Relaxed structures: In0.5625Al0.125Ga0.3125As0.4375P0.5625/In0.5Al0.5As on InP(001)

Each layer is strained to the substrate's lattice, and an alloy is one quasirandom cell.

Bulk In0.5625Al0.125Ga0.3125As0.4375P0.5625, strained in its (001) plane (2 Al, 7 As, 5 Ga, 9 In and 9 P atoms), relaxed in r2SCAN+rVV10:
32
Lattice="8.3226 0 0 0 8.3226 0 0 0 11.3275" pbc="T T T"
Ga 4.27 8.285 0.731
Ga 8.219 0.008 0.781
In 4.213 4.189 0.771
Ga 8.262 4.153 0.833
As 2.095 0.001 1.957
P 1.981 4.171 2.068
P 6.334 4.177 2.249
P 6.231 8.311 2.152
Al 6.229 2.061 3.446
In 2.088 2.089 3.501
In 2.038 6.247 3.548
Ga 6.266 6.272 3.5
P 4.284 2.089 4.794
P 4.288 6.235 4.83
As 8.198 1.977 4.914
P 8.177 6.345 4.946
In 4.264 0.018 6.282
In 4.275 4.143 6.295
In 8.227 4.188 6.346
Al 8.218 8.292 6.333
As 1.988 8.303 7.63
P 6.341 0.086 7.795
As 2.106 4.178 7.757
P 6.232 4.066 7.909
In 2.048 2.037 9.247
Ga 6.277 2.05 9.192
In 6.234 6.266 9.219
In 2.097 6.287 9.295
As 4.284 1.977 10.636
As 8.2 2.088 10.743
P 4.198 6.343 10.719
As 8.29 6.231 10.817

A superlattice of the two layers (15 Al, 33 As, 9 Ga, 24 In and 15 P atoms), relaxed in r2SCAN:
96
Lattice="8.3226 0 0 0 8.3226 0 0 0 34.5549" pbc="T T T"
Ga 8.265 4.189 0.743
Ga 4.263 8.287 0.662
Ga 8.222 8.304 0.666
In 4.202 4.201 0.776
As 2.082 8.283 1.889
P 1.955 4.208 2.033
P 6.242 8.315 2.074
P 6.354 4.183 2.201
In 2.071 2.08 3.417
Al 6.241 2.061 3.396
In 2.032 6.256 3.54
Ga 6.275 6.279 3.457
P 4.275 2.087 4.732
P 4.295 6.237 4.8
As 8.202 1.973 4.878
P 8.17 6.348 4.929
In 4.263 0.025 6.252
In 4.272 4.135 6.265
In 8.228 4.182 6.327
Al 8.216 8.295 6.311
As 1.985 8.301 7.614
P 6.341 0.085 7.776
As 2.106 4.176 7.752
P 6.23 4.063 7.896
In 2.04 2.029 9.246
Ga 6.277 2.043 9.185
In 6.238 6.269 9.219
In 2.09 6.292 9.297
As 4.285 1.954 10.626
P 4.198 6.356 10.721
As 8.192 2.076 10.758
As 8.287 6.231 10.848
In 4.212 4.178 12.057
Ga 4.271 8.286 12.095
Ga 8.214 0.009 12.159
Ga 8.254 4.137 12.192
As 2.099 0.014 13.345
P 2.011 4.137 13.381
P 6.287 4.159 13.582
P 6.224 8.309 13.552
Al 6.193 2.08 14.846
In 2.137 2.11 14.902
In 2.082 6.203 14.861
Ga 6.24 6.229 14.872
P 8.219 6.16 16.224
P 4.299 2.084 16.314
As 8.201 2.157 16.262
P 4.268 6.233 16.264
Al 4.23 4.182 17.563
Al 8.261 4.221 17.603
Al 4.227 8.298 17.565
In 8.27 8.264 17.679
As 2.096 4.178 18.845
As 6.23 4.265 19.03
As 2.223 8.318 18.984
As 6.1 8.226 19.155
In 2.131 2.13 20.506
In 2.138 6.202 20.526
In 6.204 2.122 20.566
Al 6.197 6.208 20.551
As 8.227 6.241 21.935
As 0.021 2.079 22.056
As 4.273 6.127 22.079
As 4.149 2.19 22.185
Al 4.189 4.192 23.596
In 8.291 4.198 23.585
In 4.192 8.289 23.596
In 8.29 8.283 23.587
As 2.188 4.278 25.013
As 6.129 4.164 25.119
As 2.078 8.219 25.134
As 6.242 0.004 25.24
In 2.121 2.124 26.537
Al 6.206 2.121 26.543
Al 2.117 6.209 26.529
Al 6.208 6.209 26.534
As 0.003 6.114 27.829
As 8.217 2.206 27.943
As 4.161 6.24 27.965
As 4.274 2.087 28.079
In 8.291 8.289 29.318
Al 4.183 4.197 29.4
Al 8.297 4.197 29.378
Al 4.192 8.292 29.395
As 2.072 4.165 30.715
As 2.153 0.006 30.76
As 6.246 4.285 30.792
As 6.169 8.216 30.861
In 2.07 2.09 32.342
In 6.244 2.107 32.287
In 2.063 6.243 32.336
Al 6.248 6.235 32.313
As 8.2 6.228 33.831
As 4.274 6.303 33.765
As 4.184 2.019 33.879
As 8.288 2.104 33.923
